Relaxed point defects in Mg2P2O7 (C2/m)

Each is one defect in a periodic cell, named by the atoms that it adds and removes. Nearby atoms may have rearranged, and its site needn't be the most stable one. Unless it was free, the lattice is the bulk crystal's, which may come from another functional.

One O vacancy (Mg16O55P16, charge +2), loosely relaxed in r2SCAN:
87
Lattice="4.3239 0 8.7635 6.4623 8.2882 0.0064 -6.4623 8.2882 -0.0064" pbc="T T T"
Mg 0.039 2.572 0.019
Mg 0.038 14.008 0.022
O 1.42 1.278 0.943
O 1.193 7.016 0.91
O 1.185 9.559 0.926
O 1.414 15.307 0.946
O -1.997 5.406 0.969
O 4.456 5.406 0.969
O -1.997 11.168 0.97
O 4.472 11.167 0.969
O 3.753 8.291 1.238
O 0.472 4.132 1.259
O 0.468 12.447 1.26
O -2.947 8.285 1.403
P -4.696 8.292 1.646
P 0.946 8.282 1.657
P -2.249 4.135 1.779
P -2.252 12.438 1.781
O 2.698 4.137 2.203
O -0.532 8.268 2.198
O 2.697 12.42 2.184
P 1.18 4.136 2.602
P 1.184 12.438 2.599
P -2.014 8.284 2.73
P 3.632 8.29 2.735
O 1.884 8.275 2.981
O -1.541 4.132 3.122
O -4.824 8.291 3.142
O -1.535 12.448 3.119
O 0.924 2.88 3.418
O 0.927 5.407 3.411
O 3.997 7.02 3.441
O 3.971 9.569 3.439
O 0.928 11.169 3.411
O 0.94 13.696 3.416
O -2.269 7.015 3.469
O -2.252 9.559 3.463
Mg -1.082 5.643 4.405
Mg 5.361 5.721 4.364
Mg -1.075 10.933 4.399
Mg 5.353 10.858 4.366
Mg 2.062 1.586 4.471
Mg 2.075 14.993 4.469
Mg 2.063 6.602 4.558
Mg 2.069 9.976 4.556
O 0.16 7.029 5.341
O 6.6 7.026 5.349
O 0.168 9.548 5.339
O 6.585 9.545 5.348
O 3.375 2.868 5.357
O 3.409 5.394 5.387
O 3.402 11.186 5.394
O 3.385 13.711 5.364
O 5.859 4.18 5.624
O 2.603 8.287 5.642
O 5.854 12.394 5.629
O 9.09 8.291 5.656
P 3.151 4.122 6.181
P -0.084 8.29 6.166
P 6.36 8.285 6.169
P 3.153 12.459 6.188
O 1.627 4.178 6.57
O -1.588 8.297 6.567
O 4.845 8.273 6.581
O 1.628 12.423 6.577
P 6.564 4.172 6.964
P 3.339 8.285 6.978
P 9.82 8.291 6.989
P 6.565 12.408 6.967
O 3.861 4.109 7.52
O 0.655 8.289 7.501
O 7.091 8.29 7.503
O 3.862 12.466 7.527
O 3.125 1.261 7.804
O -0.155 5.393 7.754
O 6.331 5.424 7.789
O 3.086 7.026 7.805
O 3.095 9.545 7.804
O -0.149 11.186 7.75
O 6.343 11.155 7.793
O 3.127 15.319 7.803
Mg 1.185 6.6 8.588
Mg 1.188 9.976 8.587
Mg 4.333 5.644 8.739
Mg 7.645 6.704 8.681
Mg 7.654 9.874 8.682
Mg 4.334 10.931 8.745

One O vacancy (Mg16O55P16, charge +1, atomic moments summing to 0.7 μB), loosely relaxed in r2SCAN:
87
Lattice="4.3239 0 8.7635 6.4623 8.2882 0.0064 -6.4623 8.2882 -0.0064" pbc="T T T"
Mg -0.039 2.583 0.023
Mg -0.041 13.993 0.024
O -2 5.418 0.947
O -1.998 11.157 0.947
O 1.103 1.275 0.975
O 4.447 5.386 0.953
O 1.206 7.033 1.002
O 1.206 9.542 1.002
O 4.451 11.188 0.954
O 1.094 15.305 0.975
O 3.868 8.289 1.219
O 0.464 4.156 1.263
O -3.295 8.286 1.281
O 0.464 12.421 1.263
P -4.913 8.288 1.625
P -2.25 4.157 1.768
P 1.03 8.288 1.816
P -2.25 12.417 1.768
O 2.697 4.11 2.18
O 2.697 12.457 2.179
P 1.186 4.147 2.599
P -1.956 8.288 2.578
P 1.186 12.427 2.599
P 3.826 8.289 2.727
O -0.188 8.288 2.763
O 2.141 8.288 3.022
O -1.535 4.153 3.108
O -1.534 12.425 3.107
O 7.954 8.289 3.152
O 0.928 2.902 3.43
O 0.964 5.419 3.412
O -2.313 7.026 3.373
O 4.207 7.016 3.414
O -2.313 9.551 3.372
O 4.204 9.562 3.414
O 0.96 11.157 3.412
O 0.932 13.673 3.429
Mg 2.117 1.552 4.378
Mg -1.1 5.701 4.361
Mg 5.43 5.698 4.358
Mg -1.099 10.876 4.36
Mg 5.429 10.879 4.358
Mg 2.119 15.025 4.378
Mg 2.078 6.626 4.559
Mg 2.078 9.949 4.557
O 3.361 2.876 5.345
O 0.163 7.021 5.349
O 0.162 9.554 5.349
O 3.365 13.702 5.345
O 3.421 5.4 5.365
O 6.617 7.021 5.374
O 6.615 9.555 5.374
O 3.416 11.178 5.366
O 5.854 4.139 5.633
O 2.624 8.288 5.645
O 9.077 8.289 5.617
O 5.853 12.437 5.634
P 3.15 4.133 6.168
P -0.105 8.288 6.154
P 6.379 8.288 6.172
P 3.15 12.446 6.168
O -1.614 8.286 6.534
O 1.626 4.215 6.563
O 4.856 8.285 6.591
O 1.626 12.376 6.566
P 6.565 4.142 6.974
P 3.354 8.288 6.986
P 9.79 8.288 6.956
P 6.566 12.437 6.974
O 3.859 4.124 7.51
O 0.622 8.288 7.488
O 7.085 8.289 7.521
O 3.86 12.451 7.51
O 3.087 1.266 7.755
O -0.152 5.406 7.787
O 6.341 5.408 7.789
O 3.091 7.03 7.807
O 3.092 9.545 7.806
O -0.148 11.173 7.786
O 6.348 11.171 7.789
O 3.084 15.31 7.754
Mg 1.154 6.663 8.636
Mg 1.152 9.912 8.638
Mg 7.638 6.714 8.69
Mg 7.64 9.863 8.691
Mg 4.341 5.675 8.758
Mg 4.341 10.901 8.758

One Mg vacancy (Mg15O56P16, charge -2), loosely relaxed in r2SCAN:
87
Lattice="4.3239 0 8.7635 6.4623 8.2882 0.0064 -6.4623 8.2882 -0.0064" pbc="T T T"
Mg 3.225 6.703 0.018
Mg -3.243 9.82 0.034
O -1.989 5.385 0.936
O 1.45 1.245 1.027
O 4.449 5.354 0.989
O 1.199 6.997 0.99
O 1.217 9.52 0.951
O -1.935 11.118 1.005
O 1.215 15.307 0.952
O 3.906 11.208 1.133
O -2.687 8.227 1.231
O 0.551 12.445 1.247
O 0.46 4.169 1.315
O 3.705 8.266 1.272
P -2.364 4.208 1.828
P -5.415 8.307 1.759
P 0.994 8.273 1.785
P -2.244 12.375 1.8
O 5.965 8.401 2.144
O 2.715 4.061 2.219
O -0.496 8.337 2.268
O 2.68 12.957 2.434
P 1.174 4.11 2.608
P -2.028 8.264 2.594
P 4.465 8.3 2.589
P 1.172 12.536 2.635
O -1.539 4.119 3.108
O -4.76 8.196 3.139
O 1.735 8.278 3.117
O -1.52 12.379 3.135
O 0.939 2.854 3.449
O -2.243 7.004 3.398
O 4.244 7.029 3.398
O -2.326 9.522 3.4
O 1.057 11.224 3.387
O 0.977 5.366 3.476
O 4.194 9.53 3.451
O 0.725 13.738 3.453
Mg 5.471 10.856 4.313
Mg 2.162 1.493 4.379
Mg -1.026 5.668 4.355
Mg 5.35 5.668 4.406
Mg 2.161 6.725 4.38
Mg 2.161 9.846 4.38
Mg -1.149 10.857 4.447
Mg 2.159 14.945 4.383
O 3.383 2.855 5.312
O 3.348 5.366 5.284
O 0.125 9.529 5.309
O 3.599 13.739 5.307
O 0.083 7.028 5.362
O 6.571 7.002 5.362
O 6.644 9.519 5.36
O 3.262 11.225 5.373
O 9.083 8.198 5.621
O 2.588 8.279 5.642
O 5.843 12.379 5.625
O 5.863 4.119 5.653
P 3.151 12.537 6.125
P 3.151 4.112 6.154
P -0.142 8.299 6.172
P 6.351 8.261 6.166
O 1.643 12.963 6.326
O 1.609 4.066 6.541
O 4.82 8.322 6.494
O -1.642 8.393 6.618
P 6.689 4.209 6.932
P 3.329 8.271 6.976
P 9.737 8.305 7.001
P 6.568 12.376 6.96
O 3.864 4.168 7.447
O 7.01 8.227 7.529
O 0.619 8.267 7.488
O 3.772 12.444 7.513
O 0.422 11.21 7.627
O 2.875 1.244 7.734
O -0.127 5.356 7.77
O 6.311 5.386 7.825
O 3.117 6.996 7.77
O 3.111 9.518 7.809
O 6.26 11.12 7.756
O 3.104 15.305 7.809
Mg 1.098 6.704 8.742
Mg 7.566 9.819 8.727
Mg 4.322 5.543 8.762
Mg 4.324 10.875 8.761
Mg 4.323 13.991 8.762

One Mg vacancy (Mg15O56P16, charge -1, atomic moments summing to 0.9 μB), relaxed in r2SCAN:
87
Lattice="4.3239 0 8.7635 6.4623 8.2882 0.0064 -6.4623 8.2882 -0.0064" pbc="T T T"
Mg 3.212 6.703 0.023
Mg -3.215 9.819 0.021
O -1.975 5.386 0.936
O 1.221 9.521 0.948
O 1.205 15.319 0.935
O 1.44 1.25 1.046
O 4.449 5.358 0.986
O 1.192 6.998 1
O -1.931 11.118 1.003
O 3.935 11.208 1.118
O -2.7 8.231 1.237
O 0.549 12.444 1.245
O 0.454 4.186 1.316
O 3.704 8.264 1.268
P -2.355 4.206 1.827
P -5.435 8.292 1.771
P 0.989 8.28 1.787
P -2.234 12.377 1.793
O 5.956 8.4 2.149
O 2.717 4.052 2.203
O -0.503 8.354 2.264
O 2.685 12.948 2.42
P 1.193 4.106 2.597
P -2.031 8.269 2.595
P 4.45 8.298 2.592
P 1.175 12.531 2.63
O -1.531 4.118 3.107
O -4.763 8.193 3.137
O 1.73 8.28 3.119
O -1.527 12.383 3.137
O 0.946 2.843 3.425
O -2.246 7.006 3.397
O 4.234 7.026 3.402
O -2.337 9.522 3.41
O 4.186 9.532 3.448
O 1.056 11.223 3.387
O 0.735 13.739 3.445
O 0.993 5.346 3.484
Mg 5.445 10.853 4.33
Mg 2.163 1.479 4.381
Mg -1.047 5.669 4.367
Mg 5.369 5.672 4.394
Mg 2.167 6.744 4.38
Mg 2.162 9.85 4.379
Mg -1.124 10.856 4.431
Mg 2.156 14.929 4.384
O 3.375 2.848 5.329
O 3.335 5.351 5.286
O 0.134 9.531 5.313
O 3.589 13.739 5.313
O 0.088 7.027 5.358
O 6.574 7.007 5.358
O 6.657 9.523 5.352
O 3.263 11.224 5.373
O 9.088 8.195 5.623
O 2.592 8.282 5.642
O 5.849 12.38 5.623
O 5.854 4.122 5.655
P 3.147 12.532 6.13
P 3.133 4.107 6.165
P -0.13 8.299 6.17
P 6.355 8.266 6.163
O 1.637 12.954 6.339
O 4.826 8.339 6.495
O 1.606 4.059 6.555
O -1.634 8.395 6.616
P 6.679 4.208 6.935
P 3.334 8.278 6.973
P 9.756 8.29 6.992
P 6.558 12.378 6.965
O 3.867 4.177 7.449
O 7.023 8.229 7.522
O 0.618 8.265 7.493
O 3.773 12.443 7.515
O 0.393 11.208 7.638
O 2.882 1.247 7.716
O -0.127 5.359 7.772
O 6.299 5.384 7.829
O 3.125 6.996 7.76
O 3.108 9.519 7.812
O 6.258 11.12 7.758
O 3.114 15.313 7.82
Mg 1.112 6.703 8.737
Mg 7.542 9.817 8.739
Mg 4.325 5.575 8.759
Mg 4.325 10.871 8.762
Mg 4.32 13.977 8.762

One interstitial O atom (Mg16O57P16, charge -2), loosely relaxed in r2SCAN:
89
Lattice="4.3239 0 8.7635 6.4623 8.2882 0.0064 -6.4623 8.2882 -0.0064" pbc="T T T"
Mg 3.187 9.809 0.009
Mg -0.168 5.75 0.128
O 1.001 1.158 0.931
O -2.093 5.42 0.948
O 4.494 5.393 0.947
O 1.34 9.623 0.938
O 4.314 11.202 0.941
O 1.429 15.242 0.9
O -1.934 11.175 0.991
O 0.738 7.175 1.222
O 3.659 8.168 1.182
O 0.405 4.125 1.303
O -2.712 8.408 1.25
O 0.491 12.477 1.257
P 0.96 16.434 1.732
P -2.311 4.162 1.778
P -2.239 12.441 1.76
P 0.89 8.505 1.881
O 5.916 7.67 1.963
O 2.685 4.141 2.058
O -0.55 9.032 2.29
O 2.68 12.51 2.333
P 4.484 8.128 2.464
P 1.21 4.146 2.587
P -2.009 8.476 2.603
P 1.138 12.476 2.636
O -1.492 4.148 3.051
O -4.885 8.266 3.089
O 4.636 9.445 3.149
O -1.598 12.459 3.14
O 1.684 8.465 3.182
O -1.911 7.155 3.304
O 1.025 2.878 3.408
O 1.016 5.397 3.417
O 4.039 6.995 3.394
O 0.864 11.199 3.395
O -2.495 9.618 3.491
O 0.834 13.706 3.474
Mg 5.581 10.848 4.24
Mg 2.144 1.438 4.378
Mg -1.109 5.682 4.355
Mg 5.253 5.718 4.407
Mg 2.147 6.811 4.352
Mg -1.113 10.959 4.446
Mg 2.011 10.021 4.626
Mg 1.811 14.57 5.052
O 3.924 10.906 5.228
O 3.422 13.401 5.195
O 6.391 7.106 5.327
O 0.056 9.548 5.296
O 3.405 2.89 5.381
O 3.329 5.414 5.387
O 0.195 7.026 5.366
O 6.695 9.584 5.39
O -0.499 4.183 5.556
O 5.836 4.306 5.744
O 9.037 8.122 5.68
O 2.626 8.344 5.651
O 1.836 11.474 6.011
P 3.241 12.065 5.994
P -0.11 8.302 6.13
P 3.132 4.141 6.203
P 6.318 8.351 6.184
O -1.632 8.281 6.477
O 1.633 4.078 6.624
O 4.841 8.458 6.672
P 6.569 12.427 6.941
O 1.384 13.648 6.88
P 3.317 8.336 7.002
P 9.813 8.273 6.984
P 6.541 4.54 7.107
O 3.827 12.314 7.41
O 7.088 8.264 7.49
O 0.584 8.382 7.482
O 3.804 4.135 7.556
O 3.086 1.28 7.727
O -0.142 5.406 7.742
O 3.036 7.057 7.769
O 6.287 11.172 7.755
O 3.066 9.563 7.853
O 0.023 11.497 7.91
O 3.228 15.348 7.865
O 5.876 5.625 8.009
Mg 7.687 6.61 8.524
Mg 1.187 9.997 8.625
Mg 4.378 13.93 8.683
Mg 4.34 2.626 8.755
Mg 1.091 6.808 8.757
Mg 4.349 10.893 8.756

One interstitial O atom (Mg16O57P16, charge -1, atomic moments summing to 0.9 μB), relaxed in r2SCAN:
89
Lattice="4.3239 0 8.7635 6.4623 8.2882 0.0064 -6.4623 8.2882 -0.0064" pbc="T T T"
Mg -0.035 2.609 0.032
Mg 3.197 9.801 0.016
Mg -0.183 5.754 0.121
O 1.306 9.608 0.95
O 4.385 11.188 0.94
O 1.405 15.251 0.911
O 1.016 1.174 1.004
O -2.112 5.416 0.962
O 4.527 5.413 0.972
O -1.967 11.193 0.975
O 0.795 7.139 1.192
O 3.673 8.165 1.202
O 0.49 12.443 1.23
O 0.41 4.154 1.303
O -2.719 8.393 1.251
P -2.295 4.143 1.778
P -2.233 12.456 1.771
P 0.961 16.436 1.759
P 0.896 8.463 1.876
O 5.927 7.718 2.04
O 2.688 4.207 2.082
O -0.557 8.897 2.348
O 2.685 12.394 2.3
P 4.468 8.141 2.503
P 1.204 4.172 2.593
P -2.052 8.46 2.62
P 1.142 12.436 2.602
O -1.499 4.161 3.067
O -4.834 8.213 3.12
O -1.58 12.452 3.144
O 1.699 8.438 3.173
O 4.556 9.464 3.194
O 1.017 2.897 3.406
O 0.987 5.414 3.438
O 4.059 6.992 3.424
O -2.104 7.143 3.368
O 0.845 11.189 3.404
O 0.879 13.698 3.401
O -2.499 9.642 3.472
Mg -1.054 5.707 4.34
Mg 5.556 10.849 4.256
Mg 2.147 1.52 4.394
Mg 5.321 5.712 4.413
Mg 2.171 6.803 4.363
Mg -1.128 10.943 4.439
Mg 2.053 14.93 4.48
Mg 2.015 9.99 4.564
O 3.824 10.995 5.19
O 3.382 13.526 5.207
O 6.551 7.047 5.323
O 0.076 9.573 5.326
O 3.378 2.905 5.39
O 3.367 5.429 5.389
O 0.168 7.051 5.364
O 6.673 9.552 5.373
O 2.613 8.357 5.646
O 5.925 12.459 5.576
O 5.826 4.244 5.747
O 9.077 8.222 5.653
P 3.27 12.2 5.989
O 1.846 11.584 6.05
P 3.128 4.165 6.204
P -0.108 8.319 6.152
P 6.358 8.295 6.164
O -1.617 8.317 6.549
O 1.621 4.168 6.598
O 4.848 8.32 6.584
P 6.563 12.441 6.947
P 3.333 8.316 6.982
P 9.806 8.291 6.986
P 6.431 4.411 7.149
O 1.387 13.329 7.061
O 3.865 12.362 7.396
O 7.089 8.245 7.495
O 0.607 8.376 7.494
O 3.792 4.143 7.563
O -0.166 5.415 7.748
O 3.065 1.268 7.771
O 3.024 7.055 7.771
O 3.121 9.564 7.82
O 6.318 11.176 7.757
O 3.177 15.325 7.81
O -0.129 11.374 7.927
O 5.88 5.612 7.957
Mg 7.694 6.613 8.569
Mg 1.08 6.794 8.745
Mg 1.177 9.959 8.662
Mg 4.365 10.893 8.73
Mg 4.367 13.949 8.697

One interstitial Mg atom (Mg17O56P16, charge +2), loosely relaxed in r2SCAN:
89
Lattice="4.3239 0 8.7635 6.4623 8.2882 0.0064 -6.4623 8.2882 -0.0064" pbc="T T T"
Mg 0.023 2.601 0.004
Mg -3.262 9.831 0.034
Mg -0.272 5.709 0.119
Mg 3.046 6.529 0.483
O 1.238 9.498 0.902
O 1.183 1.224 1
O -2.073 5.446 0.982
O 4.651 5.409 1.018
O 1.129 6.973 0.973
O -2.043 11.169 0.967
O 1.265 15.27 0.972
O 4.129 11.228 1.058
O 0.536 12.351 1.206
O 0.405 4.149 1.273
O 3.685 8.239 1.263
O -2.789 8.262 1.285
P -2.356 4.217 1.84
P -5.495 8.236 1.781
P 0.961 8.286 1.766
P -2.214 12.434 1.771
O 2.687 4.425 1.958
O 5.922 8.162 2.194
O -0.544 8.382 2.168
O 2.652 12.86 2.451
P 1.231 4.181 2.553
P 4.414 8.243 2.604
P -2.039 8.291 2.6
P 1.094 12.45 2.605
O -1.532 4.174 3.118
O -4.764 8.2 3.124
O 1.692 8.267 3.092
O -1.63 12.341 3.163
O 1.121 2.913 3.37
O 0.984 5.429 3.395
O -2.188 6.981 3.395
O 4.106 6.986 3.408
O 4.216 9.513 3.401
O 0.992 11.172 3.394
O 0.654 13.696 3.372
O -2.325 9.502 3.465
Mg 2.378 14.69 3.722
Mg -0.816 5.715 4.267
Mg 2.195 9.831 4.343
Mg 2.184 1.489 4.392
Mg 5.298 5.658 4.4
Mg 2.209 6.742 4.397
Mg -1.111 10.84 4.43
Mg 5.411 10.893 4.357
O 3.543 11.157 5.225
O 0.241 9.575 5.294
O 6.619 9.561 5.344
O 3.409 2.84 5.433
O 3.378 5.368 5.351
O 6.407 7.035 5.437
O 0.148 7.062 5.36
O 2.774 13.595 5.435
O 2.647 8.304 5.638
O 5.858 12.495 5.602
O 5.908 4.127 5.691
O 9.066 8.228 5.703
P -0.055 8.35 6.133
P 3.038 12.243 6.136
P 3.136 4.128 6.198
P 6.263 8.358 6.192
Mg 8.096 6.558 6.516
O -1.586 8.555 6.486
O 1.622 11.658 6.531
O 1.618 4.112 6.594
O 4.821 8.541 6.714
P 3.422 0.089 6.988
P 3.28 8.343 7.015
P 0.223 12.245 6.969
P 6.551 12.42 6.959
O 3.773 12.432 7.443
O 3.853 4.199 7.545
O 7.097 8.182 7.481
O 0.601 8.312 7.499
O 6.971 5.313 7.647
O 6.262 11.131 7.716
O 3.251 15.329 7.723
O -0.16 5.373 7.795
O 3.07 7.056 7.788
O 2.977 9.576 7.842
O 3.075 1.287 7.852
O -0.264 11.172 7.911
Mg 1.029 6.744 8.726
Mg 4.323 10.844 8.713
Mg 4.37 13.95 8.747
Mg 7.493 9.801 8.766

One interstitial P atom (Mg16O56P17, charge +5), loosely relaxed in r2SCAN:
89
Lattice="4.3239 0 8.7635 6.4623 8.2882 0.0064 -6.4623 8.2882 -0.0064" pbc="T T T"
Mg 0.018 2.709 0.052
Mg -0.354 5.761 0.128
Mg -3.282 9.874 0.083
Mg 3.119 9.888 0.133
Mg 0.11 13.896 0.077
Mg 3.055 6.434 0.794
O 1.124 6.987 0.946
O 1.258 9.495 0.902
O -2.001 11.16 0.927
O 1.125 15.391 0.938
O 1.278 1.339 0.957
O -2.139 5.483 0.994
O -1.713 13.685 1.046
O 4.207 11.259 1.052
O 0.595 12.295 1.205
O 0.399 4.247 1.273
O -2.789 8.261 1.287
O 3.704 8.261 1.272
P 0.96 8.283 1.769
P -5.508 8.379 1.753
P -2.177 12.41 1.751
P -2.336 4.245 1.85
O 2.72 4.511 1.853
O -0.539 8.385 2.185
O 5.923 8.564 2.191
P 1.261 4.246 2.52
O 2.666 12.797 2.523
P -2.037 8.283 2.601
P 4.43 8.379 2.617
P 1.1 12.41 2.619
O -1.475 4.246 3.098
O -4.782 8.26 3.099
O 1.711 8.26 3.084
O -1.671 12.295 3.165
O 1.183 2.971 3.324
O 0.637 13.685 3.323
O 1.063 5.483 3.377
O -2.201 6.987 3.424
O 4.261 7.102 3.438
O 4.107 9.627 3.419
O 0.924 11.16 3.443
O -2.335 9.495 3.469
Mg 2.331 14.722 3.581
Mg 2.267 1.599 4.244
Mg -0.722 5.761 4.243
Mg 5.277 5.608 4.298
Mg 2.203 9.873 4.287
Mg 5.365 10.996 4.327
Mg 2.24 6.773 4.421
Mg -1.13 10.837 4.411
O 3.455 11.51 5.077
O 3.414 5.367 5.312
O 6.483 9.511 5.294
O 0.311 7.053 5.374
O 0.036 9.576 5.38
O 3.429 2.832 5.458
O 6.827 6.956 5.46
O 2.654 8.395 5.605
O 5.858 12.528 5.601
O 2.457 13.859 5.641
O 5.942 4.265 5.702
O 8.979 8.063 5.765
P 6.247 8.316 6.129
P 3.144 4.149 6.191
P -0.026 8.296 6.158
P 2.981 12.362 6.19
O -1.608 8.02 6.529
O 1.624 4.144 6.566
P 8.085 6.715 6.573
O 4.854 8.017 6.608
O 1.623 11.682 6.567
P 0.265 12.362 6.943
P 6.566 12.438 6.949
P 3.46 0.028 7.011
P 3.273 8.295 6.977
O 7.192 8.06 7.381
O 3.768 12.553 7.436
O 3.851 4.241 7.54
O 7.251 5.57 7.498
O 0.595 8.396 7.529
O 6.281 11.12 7.683
O 2.882 15.244 7.679
O 3.222 1.223 7.847
O -0.166 5.367 7.821
O 2.934 7.053 7.76
O 3.212 9.576 7.753
O 6.253 3.222 8.063
Mg 1.009 6.773 8.713
Mg 4.375 10.836 8.725

One interstitial P atom (Mg16O56P17, charge +4, atomic moments summing to 0.8 μB), loosely relaxed in r2SCAN:
89
Lattice="4.3239 0 8.7635 6.4623 8.2882 0.0064 -6.4623 8.2882 -0.0064" pbc="T T T"
Mg 0.029 2.679 0.049
Mg 0.088 13.935 0.028
Mg -0.341 5.759 0.126
Mg -3.265 9.862 0.072
Mg 3.131 9.852 0.074
Mg 3.032 6.419 0.752
O 1.111 6.993 0.946
O 1.25 9.512 0.903
O 1.271 1.308 0.987
O -2.127 5.476 0.993
O -2.011 11.171 0.953
O -1.72 13.698 1.028
O 1.183 15.354 0.956
O 4.177 11.253 1.051
O 0.582 12.334 1.201
O 0.413 4.224 1.27
O 3.698 8.238 1.252
O -2.786 8.264 1.297
P -2.345 4.238 1.845
P -5.496 8.337 1.769
P 0.957 8.295 1.761
P -2.172 12.434 1.757
O 2.721 4.527 1.862
O -0.539 8.396 2.184
O 5.924 8.454 2.19
P 1.268 4.238 2.526
O 2.665 12.815 2.516
P -2.034 8.296 2.609
P 4.419 8.337 2.6
P 1.095 12.434 2.613
O -1.489 4.224 3.1
O -4.776 8.24 3.118
O 1.708 8.263 3.074
O -1.658 12.333 3.169
O 1.21 2.965 3.327
O 0.643 13.699 3.342
O 1.051 5.477 3.379
O -2.188 6.993 3.425
O 4.204 7.067 3.42
O 4.115 9.596 3.388
O 0.933 11.171 3.417
O -2.326 9.512 3.468
Mg 2.353 14.709 3.626
Mg -0.736 5.759 4.245
Mg 2.256 1.564 4.303
Mg 5.297 5.647 4.348
Mg 2.188 9.862 4.297
Mg 5.355 10.967 4.328
Mg 2.238 6.776 4.416
Mg -1.111 10.854 4.411
O 3.489 11.347 5.14
O 3.412 5.386 5.332
O 0.135 9.586 5.328
O 6.472 9.556 5.284
O 6.637 7.008 5.44
O 0.305 7.06 5.36
O 3.438 2.852 5.454
O 2.638 8.387 5.622
O 5.856 12.532 5.593
O 2.569 13.732 5.566
O 5.94 4.206 5.695
O 9.037 8.227 5.725
P -0.005 8.322 6.132
P 3.148 4.158 6.197
P 6.232 8.373 6.153
P 2.998 12.293 6.181
O -1.575 8.181 6.468
O 1.624 4.141 6.567
P 8.084 6.684 6.574
O 1.623 11.643 6.568
O 4.823 8.177 6.668
P 6.561 12.446 6.944
P 3.476 0.087 6.987
P 3.252 8.321 7.002
P 0.248 12.293 6.952
O 7.136 8.225 7.421
O 3.77 12.494 7.444
O 3.854 4.245 7.548
O 0.611 8.387 7.511
O 7.138 5.445 7.574
O 6.272 11.139 7.687
O 3.072 15.298 7.699
O -0.165 5.386 7.802
O 2.941 7.059 7.774
O 3.114 9.585 7.806
O 3.233 1.269 7.857
O 6.219 3.06 8
Mg 1.009 6.776 8.718
Mg 4.359 10.854 8.722

O in place of one Mg atom (Mg15O57P16, charge -2), loosely relaxed in r2SCAN:
88
Lattice="4.3239 0 8.7635 6.4623 8.2882 0.0064 -6.4623 8.2882 -0.0064" pbc="T T T"
O -1.982 5.4 0.9
O 1.213 9.54 0.925
O 1.271 15.388 0.85
O 4.446 5.376 0.962
O 1.18 7.023 1.009
O -1.917 11.154 0.986
O 0.269 1.287 1.095
O -4.66 9.578 1.142
O 3.859 11.227 1.126
O -2.656 8.274 1.188
O 0.552 12.499 1.235
O 0.484 4.197 1.299
O 3.73 8.253 1.266
P -2.374 4.231 1.801
P -5.553 8.267 1.772
P 0.986 8.31 1.783
P -2.239 12.406 1.784
O 2.729 4.11 2.228
O 5.907 7.697 2.3
O -0.499 8.404 2.285
O 2.681 13.026 2.4
P 1.184 4.149 2.599
P 4.434 8.139 2.614
P -2.035 8.301 2.568
P 1.182 12.566 2.622
O -1.547 4.129 3.079
O -4.855 8.238 3.137
O 1.727 8.341 3.112
O -1.506 12.4 3.116
O -2.268 7.028 3.347
O 1.092 11.241 3.344
O 0.96 2.892 3.438
O 3.973 6.939 3.442
O 4.376 9.428 3.422
O -2.36 9.544 3.385
O 0.953 5.398 3.467
O 0.735 13.742 3.473
Mg -1.049 5.682 4.329
Mg 5.52 10.856 4.27
Mg 2.151 14.965 4.342
Mg 2.164 1.512 4.362
Mg 5.309 5.691 4.384
Mg 2.139 6.736 4.378
Mg 2.115 9.869 4.389
Mg -1.184 10.882 4.44
O 3.393 2.853 5.315
O 3.294 5.358 5.322
O 6.5 7.039 5.34
O 0.012 7.069 5.346
O 0.113 9.567 5.289
O 3.583 13.749 5.267
O 6.721 9.556 5.361
O 3.246 11.236 5.35
O 5.85 4.148 5.635
O 9.104 8.186 5.582
O 2.573 8.303 5.631
O 5.846 12.391 5.602
P 6.348 8.305 6.144
P 3.142 12.553 6.097
P 3.135 4.095 6.173
P -0.17 8.342 6.159
O 1.634 12.976 6.317
O 4.816 8.5 6.425
O 1.6 3.99 6.567
O -1.651 8.504 6.655
P 6.672 4.235 6.914
P 3.351 8.322 6.941
P 6.555 12.374 6.948
P 9.715 8.338 6.975
O 3.86 4.157 7.46
O 6.972 8.219 7.52
O 0.629 8.294 7.452
O 3.769 12.476 7.484
O 0.396 11.229 7.606
O -0.116 5.367 7.743
O 3.198 7.051 7.744
O 9.242 9.56 7.674
O 6.21 11.13 7.749
O 6.3 5.408 7.812
O 3.106 9.57 7.778
O 3.108 15.341 7.791
Mg 4.327 5.564 8.747
Mg 1.07 6.738 8.738
Mg 7.531 9.822 8.732
Mg 1.256 9.858 8.658
Mg 4.346 10.921 8.747
Mg 4.317 14.033 8.748
Mg 7.547 6.716 8.762
